Relaxed structures: amorphous Zr51Y49

A learned potential made each cell by melting and quenching, and DFT then relaxed it at 0 K.

A cell of the glass, with its volume free (Y48Zr50), relaxed in r2SCAN:
98
Lattice="13.9871 0 0 0 13.9871 0 0 0 13.9871" pbc="T T T"
Zr 8.62 7.706 0.035
Y 11.581 9.411 0.093
Y 13.942 12.954 0.274
Zr 12.644 3.958 0.804
Zr 6.958 2.762 0.919
Zr 1.045 2.279 1.114
Zr 1.506 5.327 1.27
Zr 4.005 3.543 1.436
Y 0.949 9.601 1.579
Y 9.515 1.161 1.657
Zr 8.767 10.418 1.687
Y 3.233 0.017 1.806
Y 9.552 4.822 1.871
Zr 12.511 6.465 2.202
Y 4.37 10.807 2.331
Y 3.877 7.28 2.383
Y 11.45 11.895 2.547
Zr 6.893 8.485 2.638
Zr 6.429 5.372 2.848
Zr 9.998 7.945 2.758
Y 12.761 0.908 2.855
Y 7.031 12.99 3.037
Zr 13.915 3.97 3.416
Zr 0.973 12.251 3.595
Zr 7.758 2.962 3.856
Zr 0.825 7.125 3.89
Y 4.852 1.862 4.021
Zr 2.848 4.85 4.134
Y 10.742 3.222 4.549
Y 12.595 9.596 4.571
Y 1.585 1.392 4.753
Zr 4.137 12.936 4.779
Y 9.886 13.643 4.927
Zr 8.461 5.939 4.97
Y 2.471 9.761 5
Y 8.942 9.892 4.991
Zr 11.444 6.495 5.086
Zr 5.899 10.889 5.315
Y 5.411 7.645 5.513
Zr 13.055 12.936 5.626
Zr 6.957 0.708 6.002
Zr 0.041 4.962 6.008
Y 5.62 4.348 6.153
Y 12.809 2.059 6.665
Zr 2.235 6.864 6.667
Zr 2.561 3.727 6.985
Y 2.065 12.667 6.995
Zr 8.388 3.273 7.075
Zr 13.251 7.369 7.144
Zr 8.052 12.436 7.256
Zr 4.434 1.618 7.538
Y 10.38 8.343 7.686
Zr 9.918 0.813 7.81
Y 11.102 4.972 7.918
Y 13.96 10.221 7.859
Zr 5.236 12.666 7.917
Y 3.839 9.54 7.971
Y 10.855 11.596 7.954
Y 7.787 6.366 8.06
Y 7.132 9.724 8.14
Zr 1.479 1.403 8.536
Zr 13.15 13.586 8.768
Y 4.263 6.127 8.949
Zr 7.071 1.169 9.108
Y 0.721 5.113 9.25
Zr 12.827 2.429 9.874
Zr 9.618 3 9.966
Zr 3.239 3.026 10.148
Y 1.819 8.305 10.134
Y 6.677 4.157 10.241
Zr 1.67 11.792 10.161
Y 12.344 8.165 10.493
Zr 10.278 13.979 10.491
Y 4.21 0.029 10.617
Y 7.389 12.335 10.56
Zr 4.553 10.663 10.654
Zr 9.293 6.352 10.925
Y 6.273 7.856 10.94
Zr 11.932 4.862 11.04
Y 9.337 9.67 11.154
Y 12.401 11.747 11.159
Zr 0.579 0.432 11.356
Zr 8.21 1.378 12.247
Zr 0.47 3.502 12.232
Y 3.222 5.126 12.326
Zr 5.364 2.55 12.549
Zr 0.49 9.999 12.493
Zr 8.971 4.203 12.801
Y 11.672 1.692 12.906
Zr 2.843 1.731 13.003
Y 0.259 6.977 13.07
Y 3.509 8.485 13.086
Y 3.057 11.921 13.134
Zr 11.165 6.247 13.412
Y 9.718 12.531 13.447
Y 6.437 10.162 13.464
Y 6.076 5.758 13.728
Y 6.14 13.608 13.756

A cell of the glass, with its volume free (Y50Zr52), relaxed in r2SCAN:
102
Lattice="14.1585 0 0 0 14.1585 0 0 0 14.1585" pbc="T T T"
Zr 13.62 8.157 0.225
Y 4.496 12.154 0.164
Y 11.935 0.303 0.303
Zr 3.479 4.496 0.326
Y 11.55 10.871 0.449
Zr 6.418 3.096 0.506
Zr 1.479 10.376 0.807
Y 3.476 1.175 0.862
Y 12.18 3.684 1.179
Y 8.626 5.381 1.188
Zr 8.945 13.759 1.636
Y 10.474 8.046 1.81
Zr 4.128 9.429 2.007
Zr 1.057 4.723 2.096
Y 7.197 8.583 2.121
Zr 8.836 2.463 2.328
Zr 4.676 6.423 2.311
Zr 1.697 7.644 2.298
Zr 0.101 1.468 2.391
Zr 12.95 6.564 2.821
Zr 13.382 9.483 2.832
Y 6.024 0.82 2.937
Y 13.429 12.535 2.912
Y 6.407 11.788 3.187
Y 2.702 12.842 3.184
Zr 11.302 0.703 3.307
Zr 6.417 4.127 3.315
Y 9.968 11.388 3.47
Y 3.298 2.954 3.693
Y 10.646 4.638 3.896
Zr 1.953 9.89 4.215
Zr 7.916 6.58 4.363
Zr 8.696 0.713 4.676
Zr 5.116 8.129 4.711
Y 13.896 4.09 4.938
Y 2.656 6.138 5.064
Y 10.741 8.23 5.145
Y 0.371 0.526 5.355
Zr 7.746 9.688 5.383
Zr 4.521 10.989 5.561
Zr 4.127 0.09 5.663
Y 14.01 7.648 5.731
Zr 8.321 3.776 5.782
Zr 5.53 5.06 6.013
Y 13.125 10.932 6.036
Y 11.416 2.003 6.08
Zr 5.787 2.226 6.263
Zr 1.986 12.267 6.44
Y 10.499 12.893 6.495
Y 6.917 12.907 6.556
Y 2.37 2.764 6.996
Zr 2.591 9.094 7.014
Y 11.166 5.262 7.142
Y 8.141 7.077 7.384
Zr 8.791 1.548 7.713
Zr 4.732 7.282 7.729
Zr 9.626 9.945 7.96
Zr 13.466 13.456 8.115
Y 1.586 6.152 8.402
Y 6.384 9.976 8.352
Zr 3.748 11.653 8.531
Y 13.379 2.495 8.624
Zr 7.133 4.099 8.627
Y 12.282 8.24 8.559
Zr 4.344 4.214 8.846
Y 5.169 0.732 8.96
Y 0.637 10.661 9.027
Zr 2.054 14.122 9.081
Zr 8.706 12.661 9.289
Zr 11.595 11.671 9.421
Zr 10.944 0.679 9.729
Zr 9.971 3.772 9.734
Zr 3.79 9.036 10.156
Y 12.975 5.464 10.345
Zr 9.685 6.997 10.257
Zr 8.01 1.509 10.424
Y 6.391 6.96 10.441
Y 1.843 2.931 10.813
Zr 8.455 9.942 10.849
Zr 13.866 0.045 10.95
Y 5.826 12.058 10.981
Y 3.224 5.933 11.376
Y 0.671 8.268 11.395
Y 2.396 11.665 11.621
Y 11.464 9.222 11.665
Y 5.52 3.27 11.752
Zr 3.657 0.419 11.923
Y 12.412 2.657 12.02
Zr 8.327 5.054 12.141
Zr 13.508 11.408 12.112
Y 10.267 12.864 12.101
Y 5.65 9.201 13.018
Y 11.32 6.09 13.105
Zr 8.841 8.041 13.053
Y 6.819 0.147 13.219
Y 9.39 2.267 13.273
Zr 0.582 5.528 13.347
Zr 5.83 6.027 13.739
Zr 2.878 7.747 13.797
Y 0.886 13.656 13.896
Zr 0.954 2.736 14.012
Y 8.064 11.132 14.123

A cell of the glass, with its volume free (Y48Zr50), relaxed in r2SCAN:
98
Lattice="13.9804 0 0 0 13.9804 0 0 0 13.9804" pbc="T T T"
Zr 0.378 1.395 0.065
Y 7.878 6.915 0.071
Zr 12.041 13.194 0.203
Y 7.075 1.587 0.271
Y 12.507 3.998 0.529
Zr 0.294 7.55 0.713
Y 1.891 4.43 0.77
Zr 0.776 12.449 0.941
Y 2.689 9.932 1.23
Y 4.204 7.166 1.478
Y 10.188 1.531 1.648
Zr 9.3 12.012 1.667
Zr 6.379 10.368 1.894
Y 4.106 12.904 2.004
Zr 10.057 5.296 2.108
Y 9.975 8.645 2.336
Zr 7.583 3.819 2.496
Zr 13.245 0.332 2.792
Zr 1.928 1.646 2.795
Zr 7.263 13.341 2.824
Zr 12.581 6.684 2.885
Y 12.45 11.263 2.92
Zr 4.416 4.56 3.076
Zr 1.699 6.215 3.326
Y 6.935 7.12 3.349
Y 5.034 1.745 3.36
Y 13.332 3.559 3.739
Zr 1.595 12.178 3.803
Y 0.635 9.075 4.029
Y 4.559 9.699 4.333
Y 10.295 13.417 4.414
Zr 10.132 3.016 4.623
Y 8.06 10.523 4.637
Zr 7.625 1.496 5.007
Y 10.013 6.262 5.021
Zr 6.934 4.483 5.191
Zr 2.13 3.829 5.276
Y 5.332 12.986 5.44
Y 11.113 9.434 5.455
Y 3.835 6.532 5.609
Zr 12.789 1.073 5.848
Zr 13.759 11.928 5.988
Y 2.07 0.442 6.112
Y 0.121 6.442 6.186
Zr 11.862 4.088 6.697
Y 2.417 10.311 6.722
Y 7.548 7.565 6.812
Y 4.762 2.617 6.893
Zr 8.325 12.628 7.011
Zr 9.783 1.131 7.053
Zr 11.303 12.187 7.271
Zr 6.396 10.485 7.529
Zr 0.374 2.736 7.812
Y 8.551 3.855 7.754
Zr 4.478 8.252 8.032
Y 12.882 9.332 8
Zr 5.719 5.498 8.245
Zr 9.364 10.013 8.295
Zr 6.778 0.673 8.368
Zr 13.625 13.854 8.442
Y 10.517 6.757 8.492
Y 2.653 4.774 8.581
Y 4.152 12.494 8.732
Zr 11.716 2.432 9.159
Zr 13.367 5.288 9.207
Zr 1.051 11.287 9.4
Y 1.555 7.803 9.52
Y 10.072 13.651 9.677
Y 2.71 1.341 9.753
Zr 6.704 8.659 9.835
Zr 5.356 3.528 10.319
Zr 3.751 9.749 10.469
Y 7.282 11.64 10.518
Y 11.8 11.12 10.67
Y 7.84 5.707 10.789
Y 8.562 2.349 10.868
Zr 4.658 6.662 10.92
Zr 12.54 7.813 10.97
Zr 13.974 2.897 11.14
Zr 11.115 4.939 11.193
Y 5.693 0.508 11.374
Y 9.587 8.56 11.358
Y 13.972 13.543 11.57
Zr 2.761 4.093 11.682
Zr 0.156 5.787 12.096
Y 0.772 9.954 12.248
Zr 11.449 1.788 12.341
Y 3.225 12.332 12.497
Zr 2.594 7.495 12.762
Y 9.319 13.37 12.764
Y 5.53 9.276 12.941
Y 5.465 4.556 13.549
Zr 9.357 4.037 13.563
Zr 11.249 6.726 13.74
Zr 8.547 10.215 13.684
Y 3.593 1.645 13.878
Y 11.875 9.935 13.851
Zr 6.514 12.408 13.872

A cell of the glass, with its volume free (Y50Zr52), relaxed in r2SCAN:
102
Lattice="14.1664 0 0 0 14.1664 0 0 0 14.1664" pbc="T T T"
Zr 2.742 5.415 0.039
Y 8.763 1.783 0.188
Zr 0.632 7.739 0.177
Y 4.969 0.904 0.291
Zr 1.663 10.846 0.251
Zr 5.898 9.665 0.412
Y 13.001 12.475 0.403
Y 5.841 6.651 0.77
Y 7.173 12.742 0.928
Y 1.841 2.368 1.067
Zr 8.347 4.874 1.071
Y 13.729 4.818 1.323
Zr 4.084 11.953 1.437
Y 9.951 11.246 1.642
Y 11.106 6.72 1.861
Zr 8.182 8.605 2.107
Y 3.191 8.63 2.25
Zr 1.43 13.247 2.302
Zr 10.575 14.162 2.542
Y 14.015 9.723 2.59
Zr 13.35 0.883 2.829
Y 10.708 3.228 2.861
Y 5.802 3.838 2.979
Zr 6.19 10.628 3.194
Y 7.77 1.132 3.32
Y 2.645 5.377 3.279
Zr 8.674 6.301 3.814
Y 4.93 13.545 3.88
Y 12.667 12.187 4.044
Y 13.876 6.892 4.135
Y 5.709 7.492 4.296
Y 10.987 8.989 4.308
Zr 8.743 12.38 4.304
Y 2.951 1.939 4.401
Y 2.399 11.228 4.428
Y 13.858 3.491 4.632
Zr 11.141 5.686 5.142
Zr 11.665 0.966 5.224
Zr 8.407 3.688 5.343
Y 8.042 9.494 5.613
Y 2.514 7.88 5.944
Zr 5.079 10.585 5.906
Y 0.706 14.068 5.864
Zr 5.914 1.78 5.968
Zr 13.778 9.589 5.994
Zr 8.95 0.772 6.427
Zr 2.355 4.398 6.47
Y 5.543 4.893 6.541
Zr 6.925 12.827 6.658
Y 10.711 11.718 6.761
Zr 4.021 13.588 7.014
Y 8.598 6.527 7.065
Y 11.118 3.324 7.306
Y 13.806 5.84 7.399
Zr 5.478 8.441 7.7
Y 2.642 10.704 7.705
Zr 0.121 2.645 7.812
Zr 3.224 1.926 7.916
Y 11.323 8.277 7.859
Zr 13.799 11.61 8.076
Y 12.419 0.165 8.432
Zr 8.011 3.47 8.42
Zr 6.462 0.843 8.65
Zr 3.505 6.306 8.742
Y 8.156 9.891 9.022
Zr 1.471 13.835 9.049
Y 0.509 8.622 9.089
Y 5.403 11.618 9.313
Y 9.159 13.374 9.347
Zr 6.599 6.269 9.474
Zr 5.106 3.655 9.624
Zr 1.731 4.116 9.652
Zr 10.242 5.274 9.691
Zr 12.926 4.295 10.206
Zr 3.728 8.7 10.198
Y 11.428 10.564 10.446
Y 10.613 2.117 10.583
Zr 9.256 7.678 10.682
Y 4.247 0.353 10.841
Zr 2.156 11.33 10.765
Zr 0.166 1.672 10.897
Zr 13.572 12.72 11.022
Y 7.311 2.185 11.455
Zr 1.538 6.754 11.481
Y 12.41 7.189 11.61
Zr 6.442 8.423 11.616
Zr 4.441 5.868 11.742
Zr 7.203 13.156 11.738
Zr 7.667 5.336 11.996
Zr 3.143 3.015 12.125
Zr 0.161 9.73 12.096
Y 4.671 11.482 12.532
Y 8.685 10.399 12.641
Y 10.381 13.451 12.622
Zr 0.422 4.123 12.655
Y 10.802 4.57 13.007
Zr 3.21 8.627 13.125
Y 1.692 13.833 13.144
Zr 9.005 7.376 13.64
Zr 5.53 3.837 13.783
Y 12.636 1.734 13.878
Y 11.81 9.297 14.047

A cell of the glass, with its volume free (Y48Zr50), relaxed in r2SCAN:
98
Lattice="14.0015 0 0 0 14.0015 0 0 0 14.0015" pbc="T T T"
Zr 2.845 2.742 0.04
Y 8.388 5.571 0.018
Zr 8.323 8.786 0.009
Y 4.983 13.172 0.107
Y 0.348 4.996 0.362
Y 10.3 11.397 0.643
Zr 13.949 1.734 0.783
Zr 0.347 8.322 1.072
Y 4.893 4.827 1.229
Y 9.176 2.709 1.691
Zr 7.305 10.8 1.73
Y 13.999 11.792 1.666
Y 5.709 7.895 1.828
Y 3.211 10.468 1.991
Y 7.887 13.722 2.106
Zr 2.943 0.578 2.266
Y 10.733 5.799 2.402
Y 11.379 13.99 2.537
Zr 11.973 9.239 2.614
Y 5.752 2.198 2.926
Zr 1.844 3.237 2.944
Y 2.662 6.548 3.103
Y 12.542 3.086 3.342
Y 8.845 8.296 3.262
Zr 0.407 0.439 3.444
Y 7.479 4.987 3.766
Y 4.907 13.028 3.759
Y 13.52 6.371 3.937
Zr 0.839 9.121 3.993
Zr 9.546 11.286 3.994
Y 6.101 10.029 4.488
Zr 1.902 12.033 4.677
Y 9.057 1.7 4.893
Y 12.633 11.667 4.905
Y 4.053 4.013 5.44
Y 5.22 6.947 5.364
Y 10.477 4.774 5.557
Zr 7.374 12.721 5.605
Y 11.255 8.456 5.709
Zr 3.06 9.523 5.83
Y 2.509 0.876 5.926
Y 12.643 0.923 6.009
Y 0.793 3.807 6.253
Zr 1.78 6.932 6.294
Zr 8.246 7.087 6.394
Y 5.961 1.443 6.493
Zr 4.493 12.036 6.599
Zr 9.988 13.008 6.594
Zr 8.586 10.187 6.67
Zr 7.331 4.293 7.008
Zr 0.105 9.483 7.167
Zr 0.619 12.575 7.495
Y 12.983 6.098 7.84
Y 5.601 9.157 7.851
Zr 11.598 3.018 7.985
Zr 11.612 10.887 7.97
Y 8.716 1.55 8.502
Zr 9.865 5.401 8.503
Y 3.985 5.83 8.627
Zr 9.644 8.463 8.709
Zr 3.093 2.761 8.828
Zr 2.854 10.832 8.808
Y 7.494 12.222 8.822
Zr 0.266 1.869 8.899
Zr 4.599 13.982 8.851
Y 11.845 13.893 9.241
Zr 1.496 8.07 9.338
Zr 5.954 2.95 9.527
Y 7.152 6.297 9.571
Zr 12.376 8.503 9.949
Zr 0.071 10.937 9.914
Zr 1.849 13.451 10.286
Y 0.966 4.84 10.425
Zr 7.01 9.438 10.701
Zr 12.083 2.659 10.848
Zr 4.073 8.484 10.764
Zr 11.674 5.732 10.939
Y 10.103 11.127 10.854
Zr 6.637 0.137 11.142
Y 8.988 3.74 11.121
Zr 4.702 11.79 11.091
Zr 3.936 1.201 11.524
Zr 9.372 7.755 11.494
Zr 4.154 4.241 11.562
Zr 0.923 2.035 11.929
Zr 0.219 7.569 12.143
Zr 6.067 6.765 12.438
Y 12.872 13.623 12.433
Y 2.099 10.418 12.51
Y 9.564 0.545 12.568
Zr 7.534 11.655 12.806
Y 12.784 10.297 12.866
Zr 5.346 9.565 13.19
Y 3.027 6.828 13.336
Y 6.453 2.443 13.354
Y 11.419 3.667 13.545
Zr 1.82 13.678 13.527
Y 11.441 7.44 13.771

A cell of the glass, with its volume free (Y50Zr52), relaxed in r2SCAN:
102
Lattice="14.1767 0 0 0 14.1767 0 0 0 14.1767" pbc="T T T"
Zr 4.739 4.171 0.164
Zr 0.531 0.757 0.272
Zr 11.934 8.557 0.318
Zr 5.197 13.172 0.489
Zr 5.735 6.982 0.594
Y 2.391 6.262 0.831
Y 7.131 10.438 0.825
Y 13.05 3.541 0.904
Zr 9.92 2.384 0.964
Zr 7.61 4.603 1.345
Y 3.564 10.044 1.263
Y 8.311 13.608 1.514
Y 11.771 13.98 1.542
Zr 2.745 2.327 1.591
Zr 2.465 13.278 1.723
Y 0.52 8.95 1.832
Y 9.086 7.912 1.861
Y 5.795 1.688 2.482
Zr 10.342 4.821 2.546
Y 11.293 10.708 2.502
Zr 0.051 12.071 2.931
Y 12.622 6.734 2.994
Y 4.732 5.019 3.181
Zr 5.578 12.089 3.156
Y 0.758 4.416 3.464
Zr 11.772 2.486 3.642
Y 5.696 8.887 3.629
Y 0.439 1.022 3.914
Y 8.594 2.873 3.944
Zr 2.942 10.982 4.237
Y 7.879 6.249 4.335
Zr 9.761 0.107 4.411
Y 2.433 7.397 4.352
Y 8.459 11.125 4.409
Y 3.575 0.285 4.573
Zr 12.194 12.864 4.799
Y 13.825 9.762 4.964
Y 10.604 8.289 5.316
Y 6.737 14.085 5.517
Y 11.001 4.82 5.872
Y 2.96 3.549 5.985
Zr 13.642 6.843 6.002
Y 6.161 3.681 6.129
Zr 5.364 11.031 6.185
Y 0.873 12.473 6.163
Zr 13.999 3.79 6.61
Y 11.95 1.265 6.727
Y 5.109 7.404 6.755
Zr 2.447 9.575 6.757
Zr 9.504 12.958 6.96
Zr 1.052 1.279 7.387
Y 8.775 1.855 7.386
Y 11.653 10.795 7.427
Y 8.394 5.993 7.612
Zr 1.878 6.402 7.593
Y 8.201 9.837 7.711
Y 3.615 13.307 7.746
Zr 14.099 8.711 8.418
Zr 6.805 13.217 8.443
Zr 4.746 1.873 8.519
Zr 12.965 5.533 8.626
Zr 10.984 7.921 8.571
Zr 13.25 13.368 8.712
Zr 4.422 4.859 8.781
Zr 10.64 3.749 9.242
Zr 1.7 3.892 9.246
Y 5.299 10.779 9.484
Zr 13.429 2.272 9.57
Y 3.027 8.482 9.597
Y 1.486 11.553 9.705
Y 7.221 3.689 9.756
Zr 9.738 12.212 9.904
Zr 10.919 0.806 9.973
Y 6.531 7.359 10.12
Zr 2.074 0.915 10.357
Zr 7.941 0.6 10.601
Zr 9.451 6.15 10.64
Zr 0.628 6.497 10.705
Zr 9.209 9.322 10.745
Y 12.571 10.581 10.752
Zr 4.866 14.024 10.803
Zr 4.422 2.966 11.311
Zr 12.6 4.581 11.522
Zr 11.867 7.58 11.532
Zr 13.45 13.649 11.519
Y 3.771 6.111 11.878
Zr 9.553 2.797 12.04
Y 7.207 12.029 11.99
Y 1.187 8.926 12.537
Y 4.994 9.259 12.543
Zr 6.968 5.033 12.576
Y 2.877 12.093 12.625
Zr 10.141 13.868 12.582
Zr 12.345 1.8 12.678
Y 1.339 3.448 12.69
Zr 8.277 7.821 12.946
Zr 3.419 0.896 13.259
Y 6.813 1.73 13.44
Y 10.24 10.768 13.367
Y 10.395 5.495 13.713
Zr 13.602 6.464 13.809
Y 13.785 11.711 14.023
